Relaxed surfaces of MgZnBr4 (P21/c)

Miller indices refer to the conventional cell with roughly a = 7.5 Å, b = 6.8 Å, c = 13.5 Å, beta = 92.7°. A slab's termination, or an adsorbate's site, needn't be the most stable one. Unless it was free, the lattice is the bulk crystal's, which may come from another functional.

A (010) slab (32 Br, 8 Mg and 8 Zn atoms), relaxed in r2SCAN:
48
Lattice="7.4733 0 0 -0.6421 13.4902 0 0 0 28.8844" pbc="T T F"
Br 2.114 5.952 7.345
Br 0.025 9.354 7.375
Br 3.939 9.453 8.127
Zn 1.936 8.202 8.212
Br 5.974 5.824 8.297
Mg 6.034 8.462 9.336
Mg 0.871 5.303 9.498
Br 2.882 3.96 10.426
Zn 4.826 5.314 10.425
Br 0.972 7.655 10.511
Br 5.075 0.759 10.587
Br 6.431 10.89 10.731
Br 6.784 4.106 11.377
Br 4.736 7.485 11.394
Br 2.531 10.808 11.601
Zn 4.499 12.097 11.622
Br 1.28 0.778 11.711
Mg 6.352 1.661 12.653
Mg 0.454 11.775 12.861
Br 5.53 12.692 13.818
Zn 2.327 1.373 13.892
Br 4.283 2.688 13.881
Br 2.071 5.963 13.972
Br 0.054 9.33 14.094
Br 0.375 2.585 14.79
Br 1.75 12.708 14.913
Zn 2.006 8.118 14.992
Br 3.962 9.433 15.003
Br 5.851 5.947 15.067
Mg 0.775 5.03 16.023
Mg 6.031 8.406 16.232
Br 0.958 7.523 17.173
Br 2.852 4.063 17.283
Zn 4.82 5.352 17.263
Br 5.057 0.74 17.49
Br 6.463 10.851 17.508
Br 6.752 4.145 18.154
Br 4.754 7.504 18.297
Br 1.293 0.91 18.373
Br 2.561 10.705 18.458
Zn 4.505 12.059 18.459
Mg 0.55 12.048 19.386
Mg 6.355 1.717 19.549
Br 5.653 12.569 20.588
Zn 2.257 1.457 20.672
Br 4.26 2.708 20.758
Br 0.346 2.609 21.509
Br 1.793 12.697 21.54

A (011) slab (32 Br, 8 Mg and 8 Zn atoms), relaxed in r2SCAN:
48
Lattice="7.4733 0 0 -0.6421 15.112 0 0 0 26.3906" pbc="T T F"
Br 6.457 15.094 7.214
Br 2.561 14.707 7.854
Br 2.062 9.241 8.002
Zn 5.203 0.696 8.486
Br 5.047 3.106 8.574
Br 5.938 8.791 8.899
Mg 0.453 15.097 9.361
Br 0.043 12.256 9.508
Br 1.26 2.728 9.561
Mg 0.834 7.707 9.672
Zn 1.993 10.838 9.791
Br 2.871 6.13 9.925
Br 3.969 11.992 10.314
Zn 4.824 7.312 10.544
Br 6.184 0.304 10.777
Mg 6.332 2.96 10.801
Br 6.774 5.809 10.766
Mg 6.026 10.594 11.07
Br 0.984 9.399 11.621
Br 1.745 14.96 11.642
Zn 2.336 2.22 11.742
Br 4.282 3.401 12.366
Br 4.742 8.782 12.424
Br 0.405 2.91 13.138
Br 6.426 12.202 13.252
Br 2.089 6.33 13.966
Br 2.549 11.711 14.025
Zn 4.495 12.892 14.649
Br 5.086 0.152 14.748
Br 5.847 5.713 14.77
Mg 0.806 4.518 15.321
Br 0.058 9.303 15.625
Mg 0.499 12.152 15.589
Br 0.647 14.808 15.613
Zn 2.008 7.8 15.847
Br 2.862 3.12 16.077
Br 3.96 8.982 16.465
Zn 4.838 4.274 16.6
Mg 5.998 7.405 16.719
Br 5.571 12.384 16.83
Br 6.788 2.856 16.882
Mg 6.378 0.015 17.03
Br 0.893 6.321 17.492
Br 1.784 12.006 17.817
Zn 1.628 14.416 17.905
Br 4.769 5.871 18.389
Br 4.27 0.405 18.537
Br 0.374 0.018 19.177

A (001) slab (16 Br, 4 Mg and 4 Zn atoms), relaxed in r2SCAN:
24
Lattice="6.811 0 0 0 7.4733 0 0 0 26.4638" pbc="T T F"
Br 2.318 3.251 7.077
Br 1.606 7.142 7.058
Mg 3.231 1.17 8.353
Zn 2.333 5.246 8.366
Br 5.441 2.375 9.014
Br 4.501 6.253 9.095
Br 1.276 5.074 10.523
Br 2.292 1.298 10.784
Zn 4.552 2.321 11.231
Mg 3.302 6.319 11.53
Br 5.451 0.4 12.466
Br 4.569 4.278 12.536
Br 1.164 2.874 13.928
Br 2.045 6.752 13.998
Mg 6.708 0.833 14.934
Zn 1.146 4.832 15.233
Br 5.697 5.854 15.68
Br 4.681 2.078 15.94
Br 1.095 0.899 17.368
Br 2.035 4.777 17.45
Zn 5.738 1.906 18.097
Mg 6.637 5.982 18.111
Br 5.012 0.01 19.406
Br 5.723 3.901 19.387

A (012) slab (48 Br, 12 Mg and 12 Zn atoms), relaxed in r2SCAN with the first 42 atoms held:
72
Lattice="7.4733 0 0 -0.6421 19.1714 0 0 0 31.654" pbc="T T F"
Br 6.184 1.122 11.792
Br 2.074 10.599 11.953
Br 2.395 0.343 12.616
Mg 6.356 3.708 12.739
Mg 0.797 8.482 12.72
Br 5.863 9.768 12.724
Br 2.866 6.891 12.888
Br 6.46 16.37 13.13
Zn 2.325 2.589 13.417
Br 6.781 6.304 13.606
Br 2.545 15.647 13.71
Zn 4.827 7.793 13.833
Zn 2.004 11.378 14.206
Br 4.286 3.524 14.328
Br 0.05 12.868 14.433
Zn 4.506 16.582 14.621
Br 0.371 2.801 14.909
Br 3.965 12.28 15.15
Br 0.968 9.404 15.315
Mg 6.034 10.69 15.318
Mg 0.476 15.464 15.299
Br 4.436 18.828 15.423
Br 4.757 8.573 16.086
Br 0.647 18.049 16.246
Br 5.542 15.454 16.585
Br 2.074 5.759 16.745
Br 1.753 14.675 17.408
Mg 0.797 3.642 17.513
Br 5.863 4.928 17.516
Mg 5.713 18.04 17.532
Br 2.866 2.052 17.681
Br 6.46 11.531 17.922
Zn 1.683 16.921 18.21
Br 6.781 1.464 18.399
Br 2.545 10.808 18.503
Zn 4.827 2.954 18.625
Zn 2.004 6.539 18.998
Br 3.644 17.856 19.121
Br 0.05 8.028 19.225
Zn 4.506 11.743 19.414
Br -0.271 17.133 19.701
Br 0.968 4.564 20.108
Br 2.126 15.204 7.239
Br 5.988 14.605 7.935
Br 2.983 11.628 8.076
Mg 0.907 13.197 8.332
Br 7.164 1.945 8.368
Br 6.871 11.124 8.583
Br 3.231 1.374 8.892
Zn 4.971 12.586 8.957
Zn 2.045 16.18 9.427
Br 0.109 17.649 9.634
Zn 5.252 2.241 9.768
Br 4.005 17.123 10.318
Mg 1.116 1.181 10.439
Mg 6.057 15.534 10.512
Br 5.1 4.506 10.632
Br 1.028 14.246 10.702
Br 4.809 13.368 11.229
Br 1.295 3.764 11.493
Mg 6.025 5.861 19.877
Br 3.943 7.411 20.061
Mg 0.511 10.763 20.119
Br 4.436 13.951 20.31
Br 4.82 3.818 20.886
Br 0.581 13.296 20.942
Br 5.544 10.512 21.349
Br 1.732 10.001 22.26
Mg 5.653 12.94 22.357
Zn 1.577 12.302 23
Br 3.581 13.174 23.918
Br -0.32 12.739 24.424
